Relaxed crystal structures

MgGa2GeO6 (R-3m), relaxed in r2SCAN:
{"group": "R-3m", "cell": {"a": 2.95, "c": 42.293}, "sites": [["Mg", "3a", 0, 0, 0], ["Ga", "6c", 0, 0, 0.2717], ["Ge", "3b", 0, 0, 0.5], ["O", "6c", 0, 0, 0.0791], ["O", "6c", 0, 0, 0.1886], ["O", "6c", 0, 0, 0.3616]]}

MgGa2GeO6 (P-1), relaxed in r2SCAN:
{"group": "P-1", "cell": {"a": 6.399, "b": 6.097, "c": 5.772, "alpha": 89.94, "beta": 102.57, "gamma": 103.67}, "sites": [["Ge", "2i", 0.6811, 0.7897, 0.2932], ["Ga", "2i", 0.688, 0.2968, 0.2978], ["Mg", "2i", 0.186, 0.9203, 0.1817], ["Ga", "2i", 0.1774, 0.4272, 0.1839], ["O", "2i", 0.8167, 0.8185, 0.5944], ["O", "2i", 0.8217, 0.3371, 0.6057], ["O", "2i", 0.8346, 0.825, 0.0686], ["O", "2i", 0.8514, 0.3425, 0.0693], ["O", "2i", 0.527, 0.9963, 0.2486], ["O", "2i", 0.5116, 0.5088, 0.2419]]}

MgGa2GeO6 (P-1), relaxed in r2SCAN:
{"group": "P-1", "cell": {"a": 6.294, "b": 6.122, "c": 5.778, "alpha": 90.36, "beta": 103.3, "gamma": 103.65}, "sites": [["Ga", "2i", 0.6853, 0.7881, 0.2925], ["Ga", "2i", 0.6817, 0.2972, 0.3006], ["Mg", "2i", 0.1902, 0.9247, 0.1834], ["Ge", "2i", 0.1796, 0.4169, 0.1826], ["O", "2i", 0.8379, 0.8115, 0.6086], ["O", "2i", 0.8208, 0.3498, 0.6159], ["O", "2i", 0.8408, 0.8127, 0.053], ["O", "2i", 0.8519, 0.3567, 0.07], ["O", "2i", 0.5286, 0.0045, 0.2522], ["O", "2i", 0.4966, 0.4975, 0.2394]]}

MgGa2GeO6 (Imma), relaxed in r2SCAN:
{"group": "Imma", "cell": {"a": 5.92, "b": 17.061, "c": 8.133}, "sites": [["Mg", "8h", 0, 0.1614, 0.4967], ["Ge", "8g", 0.25, 0.0763, 0.75], ["Ga", "4c", 0.25, 0.25, 0.25], ["Ga", "8h", 0, 0.0837, 0.1035], ["Ga", "4e", 0, 0.25, 0.8859], ["O", "8h", 0, 0.9947, 0.2417], ["O", "8h", 0, 0.1698, 0.2481], ["O", "8h", 0, 0.1585, 0.7482], ["O", "16j", 0.2523, 0.0848, 0.9734], ["O", "8i", 0.261, 0.25, 0.0111]]}

MgGa2GeO6 (P-1), relaxed in r2SCAN:
{"group": "P-1", "cell": {"a": 6.533, "b": 6.43, "c": 20.821, "alpha": 101.72, "beta": 93.06, "gamma": 85.16}, "sites": [["Mg", "2i", 0.5743, 0.4247, 0.0625], ["Mg", "2i", 0.2132, 0.7874, 0.0624], ["Mg", "2i", 0.7115, 0.2807, 0.1885], ["Mg", "2i", 0.3561, 0.6414, 0.1875], ["Ge", "2i", 0.0823, 0.3144, 0.0734], ["Ge", "2i", 0.6925, 0.9086, 0.052], ["Ge", "2i", 0.2313, 0.1566, 0.2007], ["Ge", "2i", 0.8423, 0.7568, 0.1769], ["Ga", "2i", 0.501, 0.4984, 0.3165], ["Ga", "2i", 0.1405, 0.8515, 0.3103], ["Ga", "2i", 0.2855, 0.7144, 0.4408], ["Ga", "2i", 0.9282, 0.0714, 0.435], ["Ga", "2i", -0.0032, 0.3831, 0.3262], ["Ga", "2i", 0.634, 0.9705, 0.3008], ["Ga", "2i", 0.7898, 0.5928, 0.4516], ["Ga", "2i", 0.4234, 0.1911, 0.4241], ["O", "2i", 0.5164, 0.7154, 0.0323], ["O", "2i", 0.2015, 0.0741, 0.025], ["O", "2i", 0.8641, 0.3698, 0.0294], ["O", "2i", 0.2675, 0.4984, 0.0936], ["O", "2i", 0.9073, 0.8119, 0.099], ["O", "2i", 0.6104, 0.1521, 0.0959], ["O", "2i", 0.661, 0.5679, 0.1573], ["O", "2i", 0.0229, 0.2536, 0.1512], ["O", "2i", 0.3126, 0.9155, 0.1549], ["O", "2i", 0.404, 0.3563, 0.2221], ["O", "2i", 0.7213, 0.9957, 0.2195], ["O", "2i", 0.0617, 0.6967, 0.2227], ["O", "2i", 0.4324, 0.7763, 0.2842], ["O", "2i", 0.1226, 0.1324, 0.2756], ["O", "2i", 0.7654, 0.4468, 0.2808], ["O", "2i", 0.1965, 0.5802, 0.3457], ["O", "2i", 0.504, 0.2219, 0.3435], ["O", "2i", 0.872, 0.9162, 0.3471], ["O", "2i", 0.2263, 0.9894, 0.405], ["O", "2i", 0.919, 0.3438, 0.4067], ["O", "2i", 0.5558, 0.6573, 0.4046], ["O", "2i", 0.9853, 0.7966, 0.4701], ["O", "2i", 0.2953, 0.4405, 0.4686], ["O", "2i", 0.6568, 0.1264, 0.4716]]}

MgGa2GeO6 (C2/c), relaxed in r2SCAN:
{"group": "C2/c", "cell": {"a": 9.528, "b": 8.736, "c": 10.397, "beta": 100.03}, "sites": [["Mg", "4e", 0, 0.5032, 0.25], ["Mg", "4e", 0, 0.8592, 0.25], ["Ga", "8f", 0.0025, 0.321, 0.0068], ["Ge", "8f", 0.1952, 0.1819, 0.2769], ["Ga", "8f", 0.1942, 0.011, 0.0247], ["O", "8f", 0.1178, 0.6795, 0.1811], ["O", "8f", 0.1421, 0.0123, 0.1897], ["O", "8f", 0.1165, 0.3338, 0.1832], ["O", "8f", 0.1081, 0.5001, 0.9414], ["O", "8f", 0.1329, 0.8321, 0.9287], ["O", "8f", 0.1042, 0.1687, 0.9349]]}

MgGa2GeO6 (R3), relaxed in r2SCAN:
{"group": "R3", "cell": {"a": 4.976, "c": 13.487}, "sites": [["Mg", "3a", 0, 0, 0.358], ["Ga", "3a", 0, 0, 0.147], ["Ga", "3a", 0, 0, 0.644], ["Ge", "3a", 0, 0, 0.8494], ["O", "9b", 0.3236, 0.0138, 0.2493], ["O", "9b", 0.7025, -0.0106, 0.7551]]}

MgGa2GeO6 (P2/c), relaxed in r2SCAN:
{"group": "P2/n", "cell": {"a": 9.508, "b": 8.808, "c": 5.162, "beta": 99.82}, "sites": [["Ga", "2f", 0.75, 0.6589, 0.25], ["Mg", "2f", 0.75, 0.0243, 0.25], ["Mg", "2e", 0.25, 0.1551, 0.25], ["Ga", "2e", 0.25, 0.5142, 0.25], ["Ge", "4g", 0.0556, 0.8398, 0.2032], ["Ga", "4g", 0.055, 0.6508, 0.7045], ["O", "4g", 0.8661, 0.8328, 0.1355], ["O", "4g", 0.8594, 0.6563, 0.6133], ["O", "4g", 0.132, 0.9909, 0.3827], ["O", "4g", 0.1405, 0.4953, 0.9004], ["O", "4g", 0.1122, 0.8249, 0.8948], ["O", "4g", 0.1167, 0.6685, 0.3773]]}

MgGa2GeO6 (C2/c), relaxed in r2SCAN:
{"group": "C2/c", "cell": {"a": 9.355, "b": 8.781, "c": 5.124, "beta": 98.05}, "sites": [["Mg", "4e", 0, 0.9133, 0.25], ["Ge", "4e", 0, 0.2644, 0.25], ["Ga", "8f", 0.3121, 0.0977, 0.2073], ["O", "8f", 0.1138, 0.1002, 0.1295], ["O", "8f", 0.3944, 0.2474, 0.4192], ["O", "8f", 0.3715, 0.087, 0.8719]]}

MgGa2GeO6 (C2/c), relaxed in r2SCAN:
{"group": "C2/c", "cell": {"a": 9.598, "b": 8.615, "c": 5.169, "beta": 99.29}, "sites": [["Ge", "4e", 0, 0.9056, 0.25], ["Mg", "4e", 0, 0.2778, 0.25], ["Ga", "8f", 0.3055, 0.0954, 0.1973], ["O", "8f", 0.1037, 0.0773, 0.108], ["O", "8f", 0.3874, 0.2635, 0.3785], ["O", "8f", 0.362, 0.0806, 0.8795]]}

MgGa2GeO6 (P21/c), relaxed in r2SCAN:
{"group": "P2_1/c", "cell": {"a": 8.838, "b": 5.318, "c": 18.835, "beta": 89.69}, "sites": [["Mg", "4e", 0.654, 0.8346, 0.3778], ["Mg", "4e", 0.4839, 0.3299, 0.3783], ["Ga", "4e", 0.8424, 0.3382, 0.3773], ["Ga", "4e", 0.0071, 0.8343, 0.3789], ["Ge", "4e", 0.3396, 0.0391, 0.2732], ["Ge", "4e", 0.3347, 0.8119, 0.4705], ["Ga", "4e", 0.1543, 0.5375, 0.2713], ["Ga", "4e", 0.158, 0.3143, 0.4693], ["O", "4e", 0.3354, -0.0001, 0.18], ["O", "4e", 0.5115, 0.0088, 0.3141], ["O", "4e", 0.1873, 0.8597, 0.3075], ["O", "4e", 0.3293, 0.8142, 0.5651], ["O", "4e", 0.4836, 0.6586, 0.4314], ["O", "4e", 0.1642, 0.6561, 0.443], ["O", "4e", 0.1567, 0.5178, 0.1749], ["O", "4e", 0.978, 0.5356, 0.3209], ["O", "4e", 0.3019, 0.3427, 0.3075], ["O", "4e", 0.16, 0.3363, 0.5671], ["O", "4e", 0.0029, 0.1506, 0.4275], ["O", "4e", 0.33, 0.1316, 0.4452]]}
